Relaxed structures: Pnma SrCaSi(001) on Pbca HfO2(010)

2 cells of SrCaSi(001) on 3 of HfO2(010), with [010] along [100]; the film is strained by +2.6% and −3.0% in the plane and +0.2% along its normal. The learned potential PET-MAD placed the film on the substrate, for up to three pairs of terminations. DFT then relaxed up to 6 Å on each side of the interface, with the rest of the substrate held and the rest of the film rigid, and the same atoms of each slab alone.

The interface (20 Ca, 48 Hf, 96 O, 20 Si and 20 Sr atoms), relaxed in r2SCAN+rVV10:
204
Lattice="5.037 0 0 0 15.6414 0 0 0 56" pbc="T T F"
O 2.057 3.417 6.936
O 4.573 4.408 6.939
O 2.057 8.63 6.936
O 4.573 9.621 6.939
O 2.057 13.844 6.936
O 4.573 14.835 6.939
Hf 3.691 2.945 7.944
Hf 1.172 4.876 7.943
Hf 3.691 8.159 7.944
Hf 1.172 10.09 7.943
Hf 3.691 13.372 7.944
Hf 1.172 15.304 7.943
O 2.486 1.197 8.752
O 5.004 1.41 8.752
O 2.486 6.411 8.752
O 5.004 6.624 8.752
O 2.486 11.624 8.752
O 5.004 11.838 8.752
O 0.038 3.9 9.365
O 2.557 3.921 9.364
O 0.038 9.114 9.365
O 2.557 9.134 9.364
O 0.038 14.328 9.365
O 2.557 14.348 9.364
Hf 3.79 0.232 10.2
Hf 1.271 2.375 10.2
Hf 3.79 5.445 10.2
Hf 1.271 7.589 10.2
Hf 3.79 10.659 10.2
Hf 1.271 12.803 10.2
O 0.634 0.657 11.142
O 3.152 1.951 11.144
O 0.634 5.871 11.142
O 3.152 7.165 11.144
O 0.634 11.085 11.142
O 3.152 12.379 11.144
O 0.655 3.249 11.958
O 3.173 4.573 11.958
O 0.655 8.463 11.958
O 3.173 9.787 11.958
O 0.655 13.677 11.958
O 3.173 15 11.958
Hf 3.807 2.79 12.899
Hf 1.288 5.031 12.899
Hf 3.807 8.004 12.899
Hf 1.288 10.245 12.899
Hf 3.807 13.217 12.899
Hf 1.288 15.458 12.899
O 5.025 1.242 13.813
O 2.506 1.365 13.813
O 5.025 6.456 13.813
O 2.506 6.578 13.813
O 5.025 11.67 13.813
O 2.506 11.792 13.813
O 2.531 3.849 14.282
O 0.012 3.972 14.282
O 2.531 9.063 14.282
O 0.012 9.185 14.282
O 2.531 14.277 14.282
O 0.012 14.399 14.282
Hf 3.749 0.183 15.196
Hf 1.23 2.424 15.196
Hf 3.749 5.397 15.196
Hf 1.23 7.638 15.196
Hf 3.749 10.61 15.196
Hf 1.23 12.852 15.196
O 1.856 0.645 16.13
O 4.375 1.962 16.13
O 1.856 5.859 16.13
O 4.375 7.176 16.13
O 1.856 11.073 16.13
O 4.375 12.389 16.13
O 1.856 3.252 16.949
O 4.375 4.569 16.949
O 1.856 8.466 16.949
O 4.375 9.783 16.949
O 1.856 13.679 16.949
O 4.375 14.996 16.949
Hf 3.749 2.79 17.883
Hf 1.23 5.031 17.883
Hf 3.749 8.004 17.883
Hf 1.23 10.245 17.883
Hf 3.749 13.217 17.883
Hf 1.23 15.458 17.883
O 2.531 1.242 18.797
O 0.012 1.365 18.797
O 2.531 6.456 18.797
O 0.012 6.578 18.797
O 2.531 11.67 18.797
O 0.012 11.792 18.797
O 5.025 3.849 19.266
O 2.506 3.972 19.266
O 5.025 9.063 19.266
O 2.506 9.185 19.266
O 5.025 14.277 19.266
O 2.506 14.399 19.266
Hf 3.807 0.183 20.18
Hf 1.288 2.424 20.18
Hf 3.807 5.397 20.18
Hf 1.288 7.638 20.18
Hf 3.807 10.61 20.18
Hf 1.288 12.852 20.18
O 3.242 2.011 21.02
O 0.666 0.653 21.132
O 0.652 5.853 21.101
O 0.633 11.082 21.126
O 3.146 12.377 21.15
O 3.127 7.13 21.192
O 0.755 3.268 21.922
O 3.236 4.579 21.941
O 0.598 8.471 21.904
O 3.128 9.75 21.934
O 3.147 14.974 21.902
O 0.618 13.68 21.977
Hf 3.851 2.738 22.773
Hf 1.381 5.108 22.797
Hf 1.237 10.179 22.89
Hf 3.756 13.268 22.899
Hf 1.278 15.413 22.918
Hf 3.805 8.071 22.963
O 2.513 1.339 23.526
O 5.017 1.233 23.74
O 0.13 6.586 23.822
O 2.469 11.706 23.787
O 4.981 11.743 23.772
O 2.609 6.539 23.894
O 0.136 4.005 24.108
O 2.66 3.806 24.23
O 4.97 9.28 24.265
O 2.5 14.261 24.309
O 2.429 9.031 24.362
O 5.004 14.443 24.473
Hf 1.286 2.381 24.783
Hf 3.933 5.365 24.945
Hf 1.179 12.794 25.064
Hf 3.676 10.629 25.194
Hf 3.89 0.381 25.681
Hf 1.479 7.228 25.656
O 2.148 1.166 26.081
O 4.773 2.127 26.118
O 2.533 5.702 26.334
O 2.382 11.818 26.344
O 4.882 11.864 26.311
O 0.075 6.018 26.391
Si 3.506 8.587 27.688
Sr 1.062 10.337 27.721
Sr 1.158 1.966 28.097
Ca 3.651 12.624 28.11
Ca 3.773 5.495 28.205
Si 3.828 15.53 28.438
Ca 1.205 7.485 29.753
Ca 1.261 14.726 29.865
Si 1.217 4.494 30.119
Si 1.141 11.927 30.251
Sr 3.727 2.066 30.875
Sr 3.663 9.965 30.869
Sr 3.749 13.719 32.017
Sr 3.714 5.922 32.065
Si 1.193 0.304 32.785
Si 1.193 8.125 32.785
Ca 1.194 3.334 33.021
Ca 1.194 11.155 33.021
Ca 3.713 0.969 34.408
Ca 3.713 8.789 34.408
Si 3.713 4.004 34.642
Si 3.713 11.825 34.642
Sr 1.195 6.198 35.367
Sr 1.195 14.018 35.367
Sr 1.198 2.284 36.621
Sr 1.198 10.105 36.621
Si 3.716 0.091 37.347
Si 3.716 7.912 37.347
Ca 3.715 4.882 37.579
Ca 3.715 12.702 37.579
Ca 1.196 7.246 38.973
Ca 1.196 15.067 38.973
Si 1.196 4.211 39.203
Si 1.196 12.031 39.203
Sr 3.714 2.019 39.934
Sr 3.714 9.839 39.934
Sr 3.711 5.931 41.181
Sr 3.711 13.751 41.181
Si 1.193 0.304 41.909
Si 1.193 8.125 41.909
Ca 1.194 3.334 42.145
Ca 1.194 11.155 42.145
Ca 3.713 0.969 43.531
Ca 3.713 8.789 43.531
Si 3.713 4.004 43.766
Si 3.713 11.825 43.766
Sr 1.198 6.159 44.493
Sr 1.198 13.98 44.493
Sr 1.196 2.234 45.735
Sr 1.196 10.054 45.735
Si 3.711 0.141 46.556
Si 3.711 7.961 46.556
Ca 3.715 4.949 46.694
Ca 3.715 12.769 46.694
Ca 1.192 7.047 48.145
Ca 1.192 14.868 48.145
Si 1.193 4.127 48.151
Si 1.193 11.948 48.151
Sr 3.712 2.421 48.982
Sr 3.712 10.241 48.982

The strained slab of Pnma SrCaSi(001) alone (20 Ca, 20 Si and 20 Sr atoms), relaxed in r2SCAN+rVV10:
60
Lattice="5.037 0 0 0 15.6414 0 0 0 34.56" pbc="T T F"
Sr 1.047 1.945 6.571
Sr 1.047 9.768 6.571
Si 3.565 0.244 7.401
Ca 3.557 5.146 7.41
Si 3.564 8.066 7.401
Ca 3.56 12.965 7.415
Ca 1.045 7.244 8.866
Ca 1.046 15.063 8.865
Si 1.039 4.234 8.999
Si 1.04 12.054 9.003
Sr 3.563 2.147 9.815
Sr 3.564 9.965 9.817
Sr 3.566 6.028 11.064
Sr 3.567 13.85 11.068
Si 1.045 0.361 11.792
Si 1.045 8.182 11.792
Ca 1.046 3.391 12.027
Ca 1.046 11.212 12.027
Ca 3.565 1.025 13.414
Ca 3.565 8.846 13.414
Si 3.565 4.061 13.649
Si 3.565 11.882 13.649
Sr 1.047 6.254 14.374
Sr 1.047 14.075 14.374
Sr 1.05 2.34 15.627
Sr 1.05 10.161 15.627
Si 3.568 0.148 16.353
Si 3.568 7.968 16.353
Ca 3.567 4.938 16.585
Ca 3.567 12.759 16.585
Ca 1.048 7.303 17.979
Ca 1.048 15.124 17.979
Si 1.049 4.267 18.21
Si 1.049 12.088 18.21
Sr 3.567 2.075 18.94
Sr 3.567 9.896 18.94
Sr 3.563 5.987 20.188
Sr 3.563 13.808 20.188
Si 1.045 0.361 20.916
Si 1.045 8.182 20.916
Ca 1.046 3.391 21.151
Ca 1.046 11.212 21.151
Ca 3.565 1.025 22.538
Ca 3.565 8.846 22.538
Si 3.565 4.061 22.773
Si 3.565 11.882 22.773
Sr 1.05 6.216 23.499
Sr 1.05 14.036 23.499
Sr 1.048 2.29 24.741
Sr 1.048 10.111 24.741
Si 3.563 0.197 25.563
Si 3.563 8.018 25.563
Ca 3.567 5.005 25.701
Ca 3.567 12.826 25.701
Si 1.045 4.184 27.157
Ca 1.044 7.104 27.151
Si 1.045 12.005 27.157
Ca 1.044 14.924 27.151
Sr 3.564 2.477 27.989
Sr 3.564 10.298 27.989
